Relaxed structures: I41/amd YSi2(001) on Fd-3m Pd13Te3(100)

5 cells of YSi2(001) on 1 of Pd13Te3(100), with [2-10] along [011]; the film is strained by +2.0% and +2.0% in the plane and −2.9% along its normal. The learned potential PET-MAD placed the film on the substrate, for up to three pairs of terminations. DFT then relaxed up to 6 Å on each side of the interface, with the rest of the substrate held and the rest of the film rigid, and the same atoms of each slab alone.

The interface (52 Pd, 40 Si, 12 Te and 20 Y atoms), relaxed in r2SCAN+rVV10:
124
Lattice="9.0118 0 0 0 9.0118 0 0 0 40.32" pbc="T T F"
Te 2.148 0.003 7.386
Te 6.858 0.021 7.382
Pd 4.503 2.647 7.358
Pd 4.51 6.361 7.36
Pd 9.004 2.273 7.525
Pd 0.021 6.709 7.526
Pd 2.358 4.508 7.556
Pd 6.649 4.506 7.558
Te 9.008 4.493 8.708
Pd 4.508 0.005 8.846
Pd 9.009 9.001 8.928
Pd 2.358 2.109 8.973
Pd 6.644 2.113 8.982
Pd 2.37 6.904 8.974
Pd 6.66 6.912 8.961
Pd 4.504 4.505 9.277
Pd 1.96 4.505 10.398
Pd 7.048 4.512 10.4
Te 4.513 6.804 10.545
Te 4.502 2.21 10.552
Pd 9.011 2.273 10.56
Pd 0.003 6.735 10.562
Pd 2.093 9.01 10.701
Pd 6.917 9.011 10.703
Pd 4.504 0 12.006
Te 0 0 12.132
Pd 2.368 2.368 12.132
Pd 6.644 2.368 12.132
Pd 4.506 4.506 12.132
Pd 2.368 6.644 12.132
Pd 6.644 6.644 12.132
Pd 0 4.506 12.295
Pd 0 2.064 13.591
Te 2.251 4.545 13.619
Pd 0 6.948 13.591
Te 6.773 4.539 13.681
Pd 4.605 1.995 13.847
Pd 4.508 6.955 13.825
Pd 2.179 8.873 13.926
Pd 6.815 8.989 13.889
Pd 4.491 4.449 15.094
Pd 0.026 4.489 15.126
Pd 2.288 2.437 15.192
Te 4.471 8.971 15.347
Pd 2.326 6.433 15.494
Pd 6.615 6.487 15.511
Pd 6.765 2.592 15.622
Te 0.035 1.211 16.001
Pd 0.055 7.714 16.218
Pd 6.702 0.043 16.868
Pd 2.32 0.066 17.015
Pd 4.28 2.143 17.109
Te 3.151 4.737 17.385
Te 8.367 5.58 17.371
Pd 4.432 7.221 17.402
Pd 0.9 3.072 17.509
Pd 5.745 4.548 17.605
Si 6.403 2.235 18.029
Pd 8.382 1.168 19.009
Pd 6.662 6.737 19.073
Pd 0.628 7.707 19.101
Si 3.208 8.439 19.134
Pd 5.491 0.371 19.293
Pd 2.51 1.766 19.302
Pd 7.717 3.85 19.31
Pd 1.333 4.918 19.369
Si 5.701 4.859 20.18
Si 0.614 2.844 20.292
Si 7.579 8.435 20.36
Si 2.341 6.665 20.491
Si 4.039 1.187 21.078
Y 1.281 0.258 21.642
Y 6.794 2.148 21.569
Y 3.196 3.966 21.562
Y 8.56 5.787 21.562
Y 4.927 7.457 21.609
Si 5.871 4.795 22.578
Si 0.603 2.939 22.685
Si 7.668 8.427 22.751
Si 2.092 6.732 22.851
Si 5.627 0.449 23.645
Si 2.612 1.901 23.63
Si 7.764 3.971 23.743
Si 4.051 5.72 23.755
Y 8.593 1.221 24.962
Y 5.024 3.046 24.96
Y 1.413 4.778 24.963
Y 6.773 6.636 24.952
Y 3.203 8.394 25.028
Si 5.9 0.312 26.032
Si 2.296 2.114 26.032
Si 7.702 3.916 26.032
Si 4.098 5.719 26.032
Si 0.493 7.521 26.032
Si 1.395 0.313 27.215
Si 6.802 2.115 27.215
Si 3.197 3.917 27.215
Si 8.604 5.72 27.215
Si 4.999 7.522 27.215
Y 4.095 1.213 28.331
Y 0.49 3.016 28.331
Y 5.897 4.818 28.331
Y 2.292 6.62 28.331
Y 7.7 8.423 28.331
Si 1.39 0.314 29.506
Si 6.797 2.117 29.506
Si 3.192 3.919 29.506
Si 8.599 5.721 29.506
Si 4.994 7.524 29.506
Si 8.602 1.222 30.71
Si 4.997 3.025 30.71
Si 1.393 4.827 30.71
Si 6.8 6.63 30.71
Si 3.195 8.432 30.71
Y 5.901 0.316 31.913
Y 2.296 2.119 31.913
Y 7.703 3.921 31.913
Y 4.098 5.723 31.913
Y 0.494 7.526 31.913
Si 8.604 1.214 32.987
Si 4.999 3.017 32.987
Si 1.395 4.819 32.987
Si 6.802 6.621 32.987
Si 3.197 8.424 32.987

The strained slab of I41/amd YSi2(001) alone (40 Si and 20 Y atoms), relaxed in r2SCAN+rVV10:
60
Lattice="9.0118 0 0 0 9.0118 0 0 0 25.92" pbc="T T F"
Si 4.074 1.2 6.641
Si 0.47 3.002 6.641
Si 5.877 4.805 6.641
Si 2.272 6.607 6.641
Si 7.679 8.409 6.641
Y 1.372 0.298 7.736
Y 6.779 2.101 7.736
Y 3.174 3.904 7.736
Y 8.581 5.706 7.736
Y 4.976 7.508 7.737
Si 4.077 1.2 8.902
Si 0.472 3.002 8.901
Si 5.88 4.804 8.901
Si 2.275 6.607 8.901
Si 7.681 8.409 8.902
Si 5.879 0.298 10.091
Si 2.274 2.1 10.091
Si 7.681 3.903 10.091
Si 4.077 5.705 10.091
Si 0.472 7.507 10.091
Y 8.583 1.2 11.26
Y 4.978 3.002 11.26
Y 1.373 4.804 11.26
Y 6.78 6.607 11.261
Y 3.176 8.409 11.26
Si 5.88 0.299 12.366
Si 2.276 2.101 12.366
Si 7.683 3.904 12.366
Si 4.078 5.706 12.366
Si 0.473 7.508 12.366
Si 1.375 0.3 13.549
Si 6.782 2.102 13.549
Si 3.177 3.904 13.549
Si 8.584 5.707 13.549
Si 4.979 7.509 13.549
Y 4.075 1.2 14.664
Y 0.47 3.003 14.664
Y 5.877 4.805 14.664
Y 2.273 6.607 14.664
Y 7.68 8.41 14.664
Si 1.37 0.301 15.839
Si 6.777 2.104 15.839
Si 3.172 3.906 15.839
Si 8.579 5.708 15.839
Si 4.974 7.511 15.839
Si 8.582 1.21 17.044
Si 4.978 3.012 17.044
Si 1.373 4.814 17.044
Si 6.78 6.617 17.044
Si 3.175 8.419 17.044
Y 5.881 0.303 18.247
Y 2.276 2.106 18.247
Y 7.683 3.908 18.247
Y 4.079 5.711 18.247
Y 0.474 7.513 18.247
Si 8.584 1.202 19.321
Si 4.98 3.004 19.321
Si 1.375 4.806 19.321
Si 6.782 6.609 19.321
Si 3.177 8.411 19.321

The interface (52 Pd, 40 Si, 12 Te and 20 Y atoms), relaxed in r2SCAN+rVV10:
124
Lattice="9.0118 0 0 0 9.0118 0 0 0 40.32" pbc="T T F"
Te 6.813 0.006 7.029
Pd 4.476 6.573 7.156
Pd 2.537 4.554 7.264
Pd 0.064 2.991 7.67
Te 0.123 5.572 7.824
Pd 0.062 0.182 8.359
Pd 6.813 6.839 8.486
Pd 2.214 7.044 8.513
Pd 2.41 2.116 8.606
Pd 6.667 2.115 8.553
Pd 4.547 8.989 8.58
Pd 4.861 4.412 8.766
Pd 7.494 4.458 9.646
Pd 1.622 4.483 9.795
Te 4.452 6.706 9.966
Te 4.508 2.192 10.059
Pd 0.035 2.181 10.229
Pd 0.008 6.855 10.184
Pd 2.111 0.034 10.259
Pd 6.955 8.99 10.256
Pd 4.525 8.968 11.539
Pd 2.389 2.443 11.641
Pd 6.649 2.452 11.6
Pd 6.612 6.542 11.568
Pd 2.374 6.585 11.622
Te 0.003 0.004 11.705
Pd 4.491 4.496 11.704
Pd 9.002 4.512 11.898
Pd 0 2.064 13.114
Pd 0 6.948 13.114
Pd 2.253 0 13.248
Pd 6.759 0 13.248
Te 2.253 4.506 13.248
Te 6.759 4.506 13.248
Pd 4.506 2.064 13.381
Pd 4.506 6.948 13.381
Pd 4.542 4.518 14.618
Pd 8.955 4.533 14.741
Pd 6.878 6.67 14.741
Pd 6.795 2.458 14.905
Pd 2.131 6.492 14.931
Te 4.825 8.985 14.918
Pd 2.193 2.525 14.954
Pd 0.004 8.941 14.983
Pd 2.505 0.002 15.966
Te 8.865 2.17 16.407
Te 8.773 6.761 16.533
Pd 4.675 1.998 16.635
Pd 4.929 6.879 16.612
Pd 6.819 0.052 16.749
Pd 6.884 4.741 16.827
Pd 1.264 4.321 17.149
Te 3.965 4.442 17.091
Pd 2.401 6.718 17.771
Pd 6.884 2.448 18.439
Te 2.335 0.242 18.507
Pd 7.084 6.994 18.703
Si 6.33 0.263 19.11
Pd 8.752 0.276 19.177
Pd 8.442 4.559 19.327
Pd 4.442 7.781 19.307
Pd 1.567 2.724 19.433
Pd 5.22 4.711 19.389
Si 1.756 5.191 19.387
Pd 4.316 1.785 19.491
Si 8.441 2.277 20.338
Pd 1.45 7.326 20.433
Si 3.394 3.748 20.611
Si 6.901 5.702 20.649
Si 5.058 0.203 21.26
Y 2.288 1.053 21.779
Y 6.039 2.983 21.797
Y 4.155 6.383 21.823
Y 7.777 8.304 21.773
Y 0.627 4.618 21.991
Si 8.63 1.954 22.726
Si 1.476 7.365 22.794
Si 3.388 3.525 23
Si 6.845 5.715 22.953
Si 4.517 1.279 23.588
Si 5.795 7.759 23.856
Si 0.568 0.167 23.98
Si 7.774 3.776 23.994
Si 2.423 5.539 23.993
Y 6.928 1.088 25.2
Y 1.478 2.852 25.185
Y 5.097 4.674 25.177
Y 8.695 6.487 25.167
Y 3.234 8.256 25.203
Si 0.583 0.161 26.262
Si 4.188 1.963 26.262
Si 7.793 3.766 26.262
Si 2.386 5.568 26.262
Si 5.99 7.37 26.262
Si 2.386 1.062 27.445
Si 5.991 2.865 27.445
Si 0.584 4.667 27.445
Si 4.189 6.469 27.445
Si 7.794 8.272 27.445
Y 5.089 0.158 28.561
Y 8.694 1.96 28.561
Y 3.287 3.763 28.561
Y 6.892 5.565 28.561
Y 1.485 7.367 28.561
Si 2.388 1.057 29.736
Si 5.993 2.86 29.736
Si 0.586 4.662 29.736
Si 4.19 6.464 29.736
Si 7.795 8.267 29.736
Si 6.901 1.06 30.94
Si 1.494 2.863 30.94
Si 5.099 4.665 30.94
Si 8.703 6.467 30.94
Si 3.296 8.27 30.94
Y 0.588 0.162 32.144
Y 4.193 1.964 32.144
Y 7.797 3.766 32.144
Y 2.39 5.569 32.144
Y 5.995 7.371 32.144
Si 6.893 1.062 33.217
Si 1.486 2.865 33.217
Si 5.091 4.667 33.217
Si 8.695 6.47 33.217
Si 3.288 8.272 33.217

The interface (52 Pd, 40 Si, 12 Te and 20 Y atoms), relaxed in r2SCAN+rVV10:
124
Lattice="9.0118 0 0 0 9.0118 0 0 0 40.32" pbc="T T F"
Te 7.205 0.002 7.144
Pd 0.055 2.266 7.179
Pd 1.913 4.499 7.175
Pd 0.05 6.72 7.2
Te 8.569 4.487 8.303
Pd 6.613 2.217 8.534
Pd 6.614 6.798 8.539
Pd 0.403 9.008 8.499
Pd 4.691 0.002 8.612
Pd 2.388 2.131 8.604
Pd 2.391 6.879 8.599
Pd 4.182 4.505 8.802
Pd 1.65 4.508 9.876
Te 4.508 2.236 10.06
Pd 9.003 2.232 10.141
Pd 6.749 4.507 10.061
Te 4.507 6.776 10.058
Pd 9.004 6.779 10.143
Pd 7.062 0.002 10.191
Pd 2.289 9.009 10.326
Pd 4.639 0.002 11.588
Pd 6.632 2.332 11.72
Pd 2.369 2.431 11.676
Pd 2.369 6.581 11.677
Pd 6.629 6.681 11.718
Te 0.096 9.01 11.676
Pd 4.499 4.508 11.752
Pd 8.936 4.506 11.893
Pd 0 2.064 13.153
Pd 0 6.948 13.153
Pd 2.253 0 13.287
Pd 6.759 0 13.287
Te 2.253 4.506 13.287
Te 6.759 4.506 13.287
Pd 4.506 2.064 13.421
Pd 4.506 6.948 13.421
Pd 0.022 4.484 14.782
Pd 4.449 4.499 14.758
Pd 2.199 6.638 14.811
Pd 2.271 2.46 14.902
Pd 6.837 6.596 14.855
Te 4.882 0.071 15.049
Pd 6.657 2.556 14.983
Pd 8.963 8.826 15.041
Te 8.945 2.108 16.151
Pd 2.447 8.993 16.281
Te 0.136 6.578 16.412
Pd 4.362 6.967 16.472
Pd 4.438 2.023 16.781
Pd 6.918 0.558 16.955
Pd 7.659 4.142 17.226
Te 5.016 4.518 17.278
Pd 2.287 5.187 17.307
Pd 6.81 6.939 17.625
Pd 1.903 2.367 17.703
Te 2.079 0.122 19.037
Pd 0.54 6.954 19.028
Pd 5.017 8.925 18.984
Pd 6.079 2.522 19.108
Si 7.565 8.519 19.146
Pd 8.689 1.523 19.21
Pd 0.556 4.207 19.286
Pd 4.131 6.337 19.252
Pd 3.464 3.666 19.406
Pd 6.896 5.254 19.616
Si 2.194 5.527 20.293
Si 4.247 1.702 20.356
Si 7.8 3.311 20.513
Si 5.953 7.231 20.456
Y 1.485 2.557 21.656
Y 5.054 4.431 21.75
Y 3.263 8.022 21.739
Y 6.822 0.778 21.776
Y 8.607 6.192 21.766
Si 0.553 8.87 22.591
Si 4.137 1.71 22.717
Si 2.307 5.316 22.703
Si 7.781 3.424 22.843
Si 5.918 7.13 22.826
Si 8.714 1.591 23.947
Si 3.23 3.517 23.925
Si 1.426 7.131 23.941
Si 6.846 5.275 23.953
Si 5.017 8.944 23.959
Y 2.344 0.782 25.099
Y 5.945 2.573 25.127
Y 0.548 4.376 25.099
Y 4.121 6.196 25.103
Y 7.746 7.987 25.11
Si 8.644 1.673 26.246
Si 3.237 3.476 26.246
Si 6.842 5.278 26.246
Si 1.435 7.081 26.246
Si 5.039 8.883 26.246
Si 6.842 0.773 27.429
Si 1.435 2.575 27.429
Si 5.04 4.377 27.429
Si 8.645 6.18 27.429
Si 3.238 7.982 27.429
Y 4.138 1.671 28.545
Y 7.743 3.473 28.545
Y 2.336 5.275 28.545
Y 5.941 7.078 28.545
Y 0.534 8.88 28.545
Si 6.844 0.768 29.72
Si 1.437 2.57 29.72
Si 5.042 4.372 29.72
Si 8.646 6.175 29.72
Si 3.239 7.977 29.72
Si 2.345 0.771 30.924
Si 5.95 2.573 30.924
Si 0.543 4.375 30.924
Si 4.148 6.178 30.924
Si 7.752 7.98 30.924
Y 8.649 1.674 32.127
Y 3.241 3.477 32.127
Y 6.846 5.279 32.127
Y 1.439 7.081 32.127
Y 5.044 8.883 32.127
Si 2.337 0.773 33.201
Si 5.942 2.575 33.201
Si 0.535 4.378 33.201
Si 4.139 6.18 33.201
Si 7.744 7.982 33.201
